Relaxed surfaces of Ni5Pd3 (R-3m)

Miller indices refer to the conventional cell with roughly a = 5.2 Å, c = 25.5 Å. A slab's termination, or an adsorbate's site, needn't be the most stable one. Unless it was free, the lattice is the bulk crystal's, which may come from another functional.

A (0001) slab (20 Ni and 12 Pd atoms, net moment 21 μB), relaxed in r2SCAN:
32
Lattice="5.2307 0 0 -2.6153 4.5299 0 0 0 28.7683" pbc="T T F"
Pd 2.615 0 7.137
Pd -1.307 2.265 7.137
Pd 1.307 2.265 7.137
Ni 0 0 7.244
Ni 1.29 0.745 9.228
Ni 3.94 0.745 9.228
Ni 0 3.02 9.239
Ni 2.615 3.04 9.228
Ni 0 1.492 11.139
Ni 2.615 1.51 11.124
Ni -1.323 3.784 11.139
Ni 1.323 3.784 11.139
Ni 0 0 13.22
Pd -1.302 2.268 13.239
Pd 1.302 2.268 13.239
Pd 0 4.524 13.239
Pd 1.302 0.752 15.53
Pd 3.928 0.752 15.53
Ni 0 3.02 15.548
Pd 2.615 3.026 15.53
Ni 0 1.528 17.629
Ni 2.615 1.51 17.645
Ni -1.292 3.766 17.629
Ni 1.292 3.766 17.629
Ni 0 0 19.53
Ni -1.29 2.275 19.54
Ni 1.29 2.275 19.54
Ni 0 4.51 19.54
Ni 0 3.02 21.524
Pd 1.307 0.755 21.631
Pd 3.923 0.755 21.631
Pd 2.615 3.02 21.631

A (01-12) slab (30 Ni and 18 Pd atoms, net moment 31.5 μB), relaxed in r2SCAN:
48
Lattice="5.2307 0 0 0 8.9202 0 0 0 25.0222" pbc="T T F"
Pd 0 7.43 7.026
Pd 1.325 4.942 7.053
Pd 3.906 4.942 7.053
Ni 2.615 7.405 7.194
Ni 0 2.638 7.345
Ni 1.351 0.613 7.435
Ni 3.879 0.613 7.435
Ni 2.615 2.689 7.38
Pd 0 4.259 9.271
Ni 2.615 4.267 9.251
Pd 1.302 6.647 9.265
Pd 3.928 6.647 9.265
Ni 1.327 2.008 9.391
Ni 3.903 2.008 9.391
Ni 2.615 8.85 9.423
Ni 0 8.869 9.402
Pd 1.306 3.499 11.423
Pd 3.924 3.499 11.423
Pd 2.615 5.916 11.428
Ni 2.615 1.233 11.478
Ni 0 1.263 11.494
Ni 0 5.922 11.45
Ni 1.277 8.128 11.46
Ni 3.954 8.128 11.46
Ni 0 7.376 13.528
Ni 2.615 7.406 13.544
Ni 1.277 0.51 13.563
Ni 3.954 0.51 13.563
Ni 0 2.717 13.572
Pd 2.615 2.723 13.595
Pd 1.306 5.14 13.599
Pd 3.924 5.14 13.599
Ni 1.327 6.631 15.631
Ni 3.903 6.631 15.631
Ni 0 8.69 15.62
Ni 2.615 8.709 15.599
Pd 1.302 1.992 15.757
Pd 3.928 1.992 15.757
Pd 0 4.379 15.751
Ni 2.615 4.372 15.771
Ni 2.615 5.949 17.642
Ni 1.351 8.026 17.587
Ni 3.879 8.026 17.587
Ni 0 6.001 17.678
Ni 2.615 1.234 17.828
Pd 0 1.209 17.996
Pd 1.325 3.696 17.97
Pd 3.906 3.696 17.97
